Relaxed structures from a DFT study of NH2 adsorbed on amorphous InGaZnO4 with 6.9 OH per nm²

They can include metastable forms and reference structures, such as a clean host or a free molecule. Learned potentials proposed many of the starting structures, and made any amorphous part.

A slab (Ga12H16In12NO55Zn12, net moment 1 μB), relaxed in r2SCAN+rVV10 with the first 49 atoms held:
108
Lattice="10.829 0 0 0.3179 10.7511 0 0 0 29" pbc="T T F"
H 6.159 1.301 5.038
H 9.985 6.903 5
O 6.706 1.677 5.732
H 1.831 8.44 5.737
O 10.09 6.826 5.95
H 6.772 5.285 6.134
O 8.868 9.608 6.05
O 2.513 8.651 6.381
H 3.297 10.146 6.561
Zn 3.717 7.121 6.902
Zn 6.086 3.032 7.03
O 6.423 4.947 6.963
O 2.601 5.678 7.016
In 7.698 0.346 7.124
Zn 0.766 6.134 7.088
Ga 9.493 8.29 7.071
O 3.888 10.652 7.162
O 5.386 7.717 7.442
O 4.489 2.702 8.114
O 0.259 7.92 8.051
O 1.716 3.176 8.243
Zn 1.709 9.127 8.236
Ga 4.83 9.322 8.173
O 7.258 2.042 8.269
In 2.622 1.39 8.402
H 9.552 5.044 8.396
O 10.501 5.272 8.447
O 8.415 7.617 8.45
O 6.345 10.305 8.376
In 3.377 4.463 8.578
In 6.727 6.307 8.645
O 9.246 10.389 8.787
O 0.994 0.127 8.881
O 3.435 8.629 9.243
In 5.629 1.426 9.6
O 8.09 4.944 9.619
O 4.987 5.459 9.582
Ga 10.218 0.599 9.681
O 9.913 2.411 9.734
Zn 8.079 2.971 9.749
In 10.23 7.105 9.838
In 7.68 9.351 9.783
In 0.573 3.853 9.89
O 3.678 0.929 10.12
O 2.184 5.177 10.183
Zn 4.381 7.154 10.381
O 6.287 7.765 10.385
O 6.467 2.804 10.964
Zn 2.419 8.977 10.968
O 0.583 8.519 10.817
O 6.619 0.106 10.98
O 1.523 2.323 11.169
O 10.372 5.489 11.195
Zn 5.693 4.588 11.312
O 8.806 8.31 11.404
O 9.938 0.315 11.495
Ga 8.661 4.916 11.511
Ga 2.993 1.156 11.851
O 3.304 7.336 11.895
Ga 7.162 7.562 12.082
Ga 10.317 9.311 12.084
O 7.171 5.74 12.205
O 8.804 3.244 12.343
In 2.311 5.443 12.283
O 3.09 10.092 12.336
In 10.597 2.12 12.423
In 6.637 1.363 12.588
O 4.228 4.594 12.612
O 4.484 1.631 12.867
O 6.058 8.573 13.135
Zn 4.164 8.559 13.156
O 1.651 1.379 13.283
O 0.961 4.136 13.463
Ga 4.691 3.243 13.743
O 11.055 9.489 13.716
O 1.418 6.621 13.844
O 6.536 3.068 13.913
O 7.476 0.18 14.121
Zn 1.981 10.295 14.08
Ga 8.4 3.385 14.314
H 1.896 7.353 14.283
O 8.403 8.03 14.35
O 9.156 5.069 14.402
O 10 2.143 14.456
Ga 7.069 9.297 14.51
Ga 0.213 5.462 14.699
O 3.029 8.72 14.738
In 1.345 2.616 14.981
O 3.504 3.187 15.204
Zn 10.264 8.583 15.156
Zn 8.775 0.886 15.417
Ga 8.505 6.495 15.398
H 3.541 8.844 15.545
H 3.516 3.995 15.731
O 1.503 0.657 15.803
O 10.301 6.815 15.889
O 6.071 9.131 16.027
N 8.052 2.624 16.131
O 0.93 4.358 16.133
H 0.66 0.34 16.175
O 10 10.183 16.33
H 7.079 2.738 16.387
O 7.101 6.156 16.451
H 6.014 9.944 16.536
H 6.597 6.972 16.575
H 8.611 3.049 16.863
H 0.512 4.481 16.989
H 9.699 9.996 17.223

A slab (Ga12H16In12NO55Zn12, net moment 1 μB), relaxed in r2SCAN+rVV10 with the first 49 atoms held:
108
Lattice="10.829 0 0 0.3179 10.7511 0 0 0 29" pbc="T T F"
H 6.159 1.301 5.038
H 9.985 6.903 5
O 6.706 1.677 5.732
H 1.831 8.44 5.737
O 10.09 6.826 5.95
H 6.772 5.285 6.134
O 8.868 9.608 6.05
O 2.513 8.651 6.381
H 3.297 10.146 6.561
Zn 3.717 7.121 6.902
Zn 6.086 3.032 7.03
O 6.423 4.947 6.963
O 2.601 5.678 7.016
In 7.698 0.346 7.124
Zn 0.766 6.134 7.088
Ga 9.493 8.29 7.071
O 3.888 10.652 7.162
O 5.386 7.717 7.442
O 4.489 2.702 8.114
O 0.259 7.92 8.051
O 1.716 3.176 8.243
Zn 1.709 9.127 8.236
Ga 4.83 9.322 8.173
O 7.258 2.042 8.269
In 2.622 1.39 8.402
H 9.552 5.044 8.396
O 10.501 5.272 8.447
O 8.415 7.617 8.45
O 6.345 10.305 8.376
In 3.377 4.463 8.578
In 6.727 6.307 8.645
O 9.246 10.389 8.787
O 0.994 0.127 8.881
O 3.435 8.629 9.243
In 5.629 1.426 9.6
O 8.09 4.944 9.619
O 4.987 5.459 9.582
Ga 10.218 0.599 9.681
O 9.913 2.411 9.734
Zn 8.079 2.971 9.749
In 10.23 7.105 9.838
In 7.68 9.351 9.783
In 0.573 3.853 9.89
O 3.678 0.929 10.12
O 2.184 5.177 10.183
Zn 4.381 7.154 10.381
O 6.287 7.765 10.385
O 6.467 2.804 10.964
Zn 2.419 8.977 10.968
O 6.614 0.113 10.947
O 0.577 8.482 10.922
O 1.536 2.386 11.248
O 10.409 5.527 11.214
Zn 5.698 4.603 11.277
Ga 8.679 4.977 11.435
O 8.796 8.319 11.366
O 10.026 0.332 11.542
Ga 2.911 1.246 11.833
O 3.266 7.34 11.887
Ga 10.253 9.315 12.101
O 8.913 3.296 12.2
O 7.169 5.711 12.185
Ga 7.172 7.568 12.177
In 2.284 5.438 12.267
O 2.956 10.191 12.295
In 6.491 1.297 12.572
In 10.741 2.164 12.559
O 4.247 4.65 12.622
O 4.392 1.704 12.901
O 5.92 8.688 12.999
Zn 4.073 8.64 13.078
O 0.95 4.103 13.559
O 1.52 1.324 13.746
Ga 4.729 3.314 13.749
O 1.356 6.634 13.819
O 10.747 9.61 13.878
Zn 1.826 10.197 13.942
O 7.354 0.08 13.994
O 6.566 2.985 13.996
Ga 8.363 3.387 13.996
O 8.103 7.837 13.999
H 1.916 7.265 14.302
Ga 6.943 9.229 14.45
O 9.636 2.113 14.488
O 9.097 4.972 14.506
Zn 9.124 0.313 14.719
Ga 10.982 5.451 14.71
O 3.023 8.822 14.752
In 1.557 2.749 15.201
O 3.674 3.357 15.296
Ga 8.407 6.531 15.264
H 3.705 9.068 15.398
Zn 10.616 8.625 15.62
H 3.79 4.162 15.813
O 10.178 6.823 15.795
O 5.833 9.066 15.896
O 0.976 4.547 16.203
O 9.135 9.827 16.207
O 7.037 6.276 16.39
H 6.484 7.071 16.396
N 1.302 9.427 16.636
H 6.136 9.619 16.622
O 1.394 1.42 16.778
H 1.503 10.452 16.756
H 0.427 4.554 16.992
H 1.991 8.874 17.141
H 9.223 10.182 17.095
H 1.783 1.76 17.589

A slab (Ga12H16In12NO55Zn12, net moment 1 μB), relaxed in r2SCAN+rVV10 with the first 49 atoms held:
108
Lattice="10.829 0 0 0.3179 10.7511 0 0 0 29" pbc="T T F"
H 6.159 1.301 5.038
H 9.985 6.903 5
O 6.706 1.677 5.732
H 1.831 8.44 5.737
O 10.09 6.826 5.95
H 6.772 5.285 6.134
O 8.868 9.608 6.05
O 2.513 8.651 6.381
H 3.297 10.146 6.561
Zn 3.717 7.121 6.902
Zn 6.086 3.032 7.03
O 6.423 4.947 6.963
O 2.601 5.678 7.016
In 7.698 0.346 7.124
Zn 0.766 6.134 7.088
Ga 9.493 8.29 7.071
O 3.888 10.652 7.162
O 5.386 7.717 7.442
O 4.489 2.702 8.114
O 0.259 7.92 8.051
O 1.716 3.176 8.243
Zn 1.709 9.127 8.236
Ga 4.83 9.322 8.173
O 7.258 2.042 8.269
In 2.622 1.39 8.402
H 9.552 5.044 8.396
O 10.501 5.272 8.447
O 8.415 7.617 8.45
O 6.345 10.305 8.376
In 3.377 4.463 8.578
In 6.727 6.307 8.645
O 9.246 10.389 8.787
O 0.994 0.127 8.881
O 3.435 8.629 9.243
In 5.629 1.426 9.6
O 8.09 4.944 9.619
O 4.987 5.459 9.582
Ga 10.218 0.599 9.681
O 9.913 2.411 9.734
Zn 8.079 2.971 9.749
In 10.23 7.105 9.838
In 7.68 9.351 9.783
In 0.573 3.853 9.89
O 3.678 0.929 10.12
O 2.184 5.177 10.183
Zn 4.381 7.154 10.381
O 6.287 7.765 10.385
O 6.467 2.804 10.964
Zn 2.419 8.977 10.968
O 0.584 8.514 10.819
O 6.629 0.109 10.979
O 1.524 2.314 11.159
O 10.368 5.49 11.195
Zn 5.684 4.584 11.313
O 8.805 8.306 11.409
O 9.93 0.309 11.493
Ga 8.657 4.918 11.516
Ga 3.004 1.149 11.853
O 3.303 7.331 11.895
Ga 7.157 7.561 12.079
Ga 10.318 9.307 12.084
O 7.159 5.738 12.2
O 8.792 3.24 12.337
In 2.314 5.444 12.287
O 3.103 10.085 12.333
In 10.591 2.119 12.406
In 6.658 1.366 12.588
O 4.218 4.573 12.623
O 4.506 1.621 12.852
O 6.06 8.571 13.138
Zn 4.164 8.551 13.159
O 1.647 1.376 13.262
O 0.954 4.135 13.44
Ga 4.7 3.233 13.745
O 11.077 9.47 13.708
O 6.541 3.053 13.942
O 1.507 6.557 13.934
O 7.477 0.188 14.14
Zn 1.993 10.295 14.076
Ga 8.411 3.398 14.314
H 1.941 7.33 14.346
O 10.005 2.14 14.432
O 9.15 5.095 14.353
O 8.404 8.05 14.379
Ga 7.061 9.305 14.514
Ga 0.199 5.448 14.703
O 3.051 8.735 14.752
In 1.342 2.63 14.954
O 3.521 3.119 15.227
Zn 10.268 8.6 15.16
Zn 8.785 0.906 15.426
Ga 8.52 6.5 15.404
H 3.593 8.878 15.537
O 1.561 0.68 15.794
H 3.877 2.492 15.867
O 10.319 6.825 15.872
O 6.005 9.144 15.995
N 8.126 2.666 16.147
H 0.735 0.363 16.201
O 0.647 4.226 16.164
O 10.022 10.202 16.33
H 7.182 2.833 16.472
O 7.135 6.128 16.468
H 6.58 6.915 16.553
H 6.101 9.869 16.618
H 8.765 3.084 16.817
H 1.181 4.636 16.85
H 9.741 10.019 17.23

A slab (Ga12H16In12NO55Zn12, net moment 1 μB), relaxed in r2SCAN+rVV10 with the first 49 atoms held:
108
Lattice="10.829 0 0 0.3179 10.7511 0 0 0 29" pbc="T T F"
H 6.159 1.301 5.038
H 9.985 6.903 5
O 6.706 1.677 5.732
H 1.831 8.44 5.737
O 10.09 6.826 5.95
H 6.772 5.285 6.134
O 8.868 9.608 6.05
O 2.513 8.651 6.381
H 3.297 10.146 6.561
Zn 3.717 7.121 6.902
Zn 6.086 3.032 7.03
O 6.423 4.947 6.963
O 2.601 5.678 7.016
In 7.698 0.346 7.124
Zn 0.766 6.134 7.088
Ga 9.493 8.29 7.071
O 3.888 10.652 7.162
O 5.386 7.717 7.442
O 4.489 2.702 8.114
O 0.259 7.92 8.051
O 1.716 3.176 8.243
Zn 1.709 9.127 8.236
Ga 4.83 9.322 8.173
O 7.258 2.042 8.269
In 2.622 1.39 8.402
H 9.552 5.044 8.396
O 10.501 5.272 8.447
O 8.415 7.617 8.45
O 6.345 10.305 8.376
In 3.377 4.463 8.578
In 6.727 6.307 8.645
O 9.246 10.389 8.787
O 0.994 0.127 8.881
O 3.435 8.629 9.243
In 5.629 1.426 9.6
O 8.09 4.944 9.619
O 4.987 5.459 9.582
Ga 10.218 0.599 9.681
O 9.913 2.411 9.734
Zn 8.079 2.971 9.749
In 10.23 7.105 9.838
In 7.68 9.351 9.783
In 0.573 3.853 9.89
O 3.678 0.929 10.12
O 2.184 5.177 10.183
Zn 4.381 7.154 10.381
O 6.287 7.765 10.385
O 6.467 2.804 10.964
Zn 2.419 8.977 10.968
O 0.591 8.487 10.883
O 6.588 0.089 10.967
O 1.569 2.316 11.161
O 10.4 5.452 11.162
Zn 5.705 4.595 11.27
O 8.815 8.31 11.343
O 9.989 0.317 11.507
Ga 8.706 4.929 11.66
Ga 3.008 1.139 11.862
O 3.305 7.333 11.902
Ga 7.194 7.563 12.142
Ga 10.273 9.307 12.072
O 8.745 3.101 12.247
O 7.108 5.728 12.154
In 2.342 5.437 12.255
In 10.612 2.176 12.387
O 3.042 10.09 12.365
In 6.678 1.356 12.553
O 4.253 4.579 12.626
O 4.491 1.614 12.879
O 5.99 8.531 13.207
Zn 4.118 8.579 13.168
O 1.592 1.367 13.284
O 0.975 4.073 13.377
Ga 4.742 3.224 13.743
O 9.181 5.126 13.735
O 1.284 6.655 13.723
O 10.84 9.596 13.804
O 7.602 0.055 13.903
O 6.576 2.951 13.999
O 8.355 7.835 14.013
Zn 1.889 10.274 14.077
Ga 8.41 3.401 14.234
H 1.815 7.306 14.231
O 9.889 2.159 14.491
Ga 10.93 5.423 14.488
Ga 7.174 9.229 14.469
Zn 9.318 0.348 14.741
O 2.888 8.668 14.72
H 6.021 6.772 14.768
In 1.41 2.635 14.962
Ga 8.253 6.15 15.109
Zn 10.083 8.331 15.099
O 3.53 3.2 15.199
O 6.466 6.357 15.518
H 3.277 8.768 15.594
H 3.578 4.002 15.733
O 1.459 0.677 15.789
O 10.015 6.566 15.754
N 8.175 4.257 15.992
O 0.842 4.381 15.984
O 6.737 9.29 16.22
O 9.763 9.908 16.267
H 0.744 0.397 16.376
H 7.277 4.066 16.42
H 6.504 8.384 16.468
H 8.899 4.047 16.669
H 8.922 9.83 16.74
H 0.472 4.575 16.848

A slab (Ga12H16In12NO55Zn12, net moment 1 μB), relaxed in r2SCAN+rVV10 with the first 49 atoms held:
108
Lattice="10.829 0 0 0.3179 10.7511 0 0 0 29" pbc="T T F"
H 6.159 1.301 5.038
H 9.985 6.903 5
O 6.706 1.677 5.732
H 1.831 8.44 5.737
O 10.09 6.826 5.95
H 6.772 5.285 6.134
O 8.868 9.608 6.05
O 2.513 8.651 6.381
H 3.297 10.146 6.561
Zn 3.717 7.121 6.902
Zn 6.086 3.032 7.03
O 6.423 4.947 6.963
O 2.601 5.678 7.016
In 7.698 0.346 7.124
Zn 0.766 6.134 7.088
Ga 9.493 8.29 7.071
O 3.888 10.652 7.162
O 5.386 7.717 7.442
O 4.489 2.702 8.114
O 0.259 7.92 8.051
O 1.716 3.176 8.243
Zn 1.709 9.127 8.236
Ga 4.83 9.322 8.173
O 7.258 2.042 8.269
In 2.622 1.39 8.402
H 9.552 5.044 8.396
O 10.501 5.272 8.447
O 8.415 7.617 8.45
O 6.345 10.305 8.376
In 3.377 4.463 8.578
In 6.727 6.307 8.645
O 9.246 10.389 8.787
O 0.994 0.127 8.881
O 3.435 8.629 9.243
In 5.629 1.426 9.6
O 8.09 4.944 9.619
O 4.987 5.459 9.582
Ga 10.218 0.599 9.681
O 9.913 2.411 9.734
Zn 8.079 2.971 9.749
In 10.23 7.105 9.838
In 7.68 9.351 9.783
In 0.573 3.853 9.89
O 3.678 0.929 10.12
O 2.184 5.177 10.183
Zn 4.381 7.154 10.381
O 6.287 7.765 10.385
O 6.467 2.804 10.964
Zn 2.419 8.977 10.968
O 0.576 8.482 10.936
O 6.599 0.102 10.953
O 1.537 2.394 11.213
O 10.4 5.513 11.204
Zn 5.683 4.594 11.286
Ga 8.671 4.972 11.438
O 8.793 8.318 11.353
O 10.028 0.321 11.538
Ga 2.911 1.27 11.843
O 3.277 7.336 11.884
Ga 10.242 9.305 12.124
O 8.885 3.278 12.189
O 7.154 5.701 12.178
Ga 7.162 7.555 12.167
In 2.285 5.414 12.264
O 3.025 10.186 12.266
In 10.722 2.167 12.511
In 6.515 1.313 12.564
O 4.244 4.634 12.643
O 4.413 1.703 12.888
O 5.885 8.636 13.064
Zn 4.042 8.534 13.212
O 0.941 4.061 13.541
O 1.559 1.307 13.63
O 1.296 6.598 13.731
Ga 4.719 3.296 13.775
O 8.147 7.826 13.932
O 10.752 9.622 13.898
Zn 1.829 10.201 13.851
O 7.421 0.081 13.951
O 6.567 2.978 14.015
Ga 8.367 3.38 13.998
H 1.787 7.353 14.142
Ga 7.019 9.226 14.403
O 9.671 2.127 14.474
O 9.105 4.977 14.45
O 2.734 8.711 14.553
Ga 10.98 5.449 14.683
Zn 9.165 0.323 14.776
In 1.469 2.695 15.171
Ga 8.425 6.529 15.222
O 3.612 3.239 15.285
Zn 10.674 8.646 15.712
O 10.18 6.834 15.767
H 3.745 3.965 15.904
O 0.967 4.53 16.161
O 6.565 9.104 16.163
O 7.038 6.212 16.306
O 9.428 10.024 16.395
H 6.617 7.054 16.528
H 6.058 9.858 16.477
O 1.129 1.295 16.636
H 2.253 8.755 16.626
H 8.526 9.743 16.61
N 1.384 9.185 16.924
H 1.507 10.212 16.885
H 0.245 1.425 16.997
H 0.484 4.602 16.989
H 1.196 8.93 17.886

A slab (Ga12H14In12O55Zn12), relaxed in r2SCAN+rVV10 with the first 49 atoms held:
105
Lattice="10.829 0 0 0.3179 10.7511 0 0 0 29" pbc="T T F"
H 6.159 1.301 5.038
H 9.985 6.903 5
O 6.706 1.677 5.732
H 1.831 8.44 5.737
O 10.09 6.826 5.95
H 6.772 5.285 6.134
O 8.868 9.608 6.05
O 2.513 8.651 6.381
H 3.297 10.146 6.561
Zn 3.717 7.121 6.902
Zn 6.086 3.032 7.03
O 6.423 4.947 6.963
O 2.601 5.678 7.016
In 7.698 0.346 7.124
Zn 0.766 6.134 7.088
Ga 9.493 8.29 7.071
O 3.888 10.652 7.162
O 5.386 7.717 7.442
O 4.489 2.702 8.114
O 0.259 7.92 8.051
O 1.716 3.176 8.243
Zn 1.709 9.127 8.236
Ga 4.83 9.322 8.173
O 7.258 2.042 8.269
In 2.622 1.39 8.402
H 9.552 5.044 8.396
O 10.501 5.272 8.447
O 8.415 7.617 8.45
O 6.345 10.305 8.376
In 3.377 4.463 8.578
In 6.727 6.307 8.645
O 9.246 10.389 8.787
O 0.994 0.127 8.881
O 3.435 8.629 9.243
In 5.629 1.426 9.6
O 8.09 4.944 9.619
O 4.987 5.459 9.582
Ga 10.218 0.599 9.681
O 9.913 2.411 9.734
Zn 8.079 2.971 9.749
In 10.23 7.105 9.838
In 7.68 9.351 9.783
In 0.573 3.853 9.89
O 3.678 0.929 10.12
O 2.184 5.177 10.183
Zn 4.381 7.154 10.381
O 6.287 7.765 10.385
O 6.467 2.804 10.964
Zn 2.419 8.977 10.968
O 0.567 8.505 10.875
O 6.58 0.076 10.972
O 1.538 2.361 11.136
O 10.404 5.538 11.211
Zn 5.682 4.578 11.289
Ga 8.682 4.98 11.436
O 8.771 8.316 11.439
O 9.96 0.337 11.519
Ga 2.894 1.199 11.862
O 3.298 7.324 11.902
Ga 7.122 7.548 12.081
Ga 10.283 9.33 12.087
O 8.905 3.298 12.187
O 7.188 5.72 12.214
In 2.309 5.432 12.278
O 3.044 10.117 12.319
In 10.739 2.165 12.447
In 6.533 1.257 12.601
O 4.266 4.616 12.655
O 4.438 1.661 12.887
Zn 4.107 8.616 13.14
O 6.006 8.489 13.179
O 1.602 1.321 13.483
O 0.97 4.076 13.524
Ga 4.744 3.255 13.761
O 1.361 6.589 13.85
O 10.832 9.6 13.819
O 6.603 2.943 14.005
Ga 8.402 3.362 13.995
O 7.427 0.037 14.06
Zn 1.894 10.264 14.138
H 1.88 7.277 14.309
O 9.733 2.114 14.431
O 9.124 4.945 14.521
O 8.373 7.962 14.494
Ga 7.001 9.192 14.574
Ga 0.206 5.372 14.748
Zn 9.213 0.32 14.763
O 2.972 8.736 14.76
In 1.52 2.596 15.079
O 3.641 3.204 15.282
Zn 10.25 8.46 15.295
Ga 8.467 6.392 15.484
H 3.541 8.858 15.531
H 3.719 3.98 15.849
O 10.287 6.683 15.938
O 5.88 9.095 16.007
O 1.339 0.761 16.109
O 0.973 4.303 16.186
O 9.881 10.059 16.377
O 7.03 6.034 16.481
H 6.512 6.844 16.583
H 6.132 9.699 16.711
H 10.696 10.458 16.717
H 1.974 0.621 16.818
H 0.476 4.33 17.009
